Relaxed surfaces of ZrIr2In7 (I4/mmm)

Miller indices refer to the conventional cell with roughly a = 4.6 Å, c = 21.3 Å. A slab's termination, or an adsorbate's site, needn't be the most stable one. Unless it was free, the lattice is the bulk crystal's, which may come from another functional.

A (001) slab (7 In, 2 Ir and 1 Zr atoms), relaxed in RPBE with the first 5 atoms held:
10
Lattice="4.5745 0 0 0 4.5745 0 0 0 23.6668" pbc="T T F"
In 2.287 0 6.189
In 0 2.287 6.189
Ir 0 0 7.666
In 2.287 0 9.441
In 0 2.287 9.441
Ir 2.287 2.287 11.102
In 2.287 0 12.6
In 0 2.287 12.6
Zr 2.287 2.287 14.572
In 0 0 15.117

A (001) slab with C added as an adsorbate (1 C, 14 In, 4 Ir and 2 Zr atoms), relaxed in RPBE with the first 10 atoms held:
21
Lattice="4.5745 4.5745 0 -4.5745 4.5745 0 0 0 23.6668" pbc="T T F"
In 0 2.287 6.189
In -2.287 4.574 6.189
In 2.287 4.574 6.189
In 0 6.862 6.189
Ir 0 0 7.666
Ir 0 4.574 7.666
In 0 2.287 9.441
In -2.287 4.574 9.441
In 2.287 4.574 9.441
In 0 6.862 9.441
Ir -2.287 2.301 11.127
Ir -2.287 6.848 11.126
In -2.287 4.574 12.539
In 0 2.287 12.632
In 2.287 4.575 12.574
In 0 6.862 12.632
Zr -2.287 2.362 14.643
Zr -2.287 6.787 14.643
C -2.287 4.574 14.929
In 0.116 4.574 15.285
In 4.458 4.574 15.285
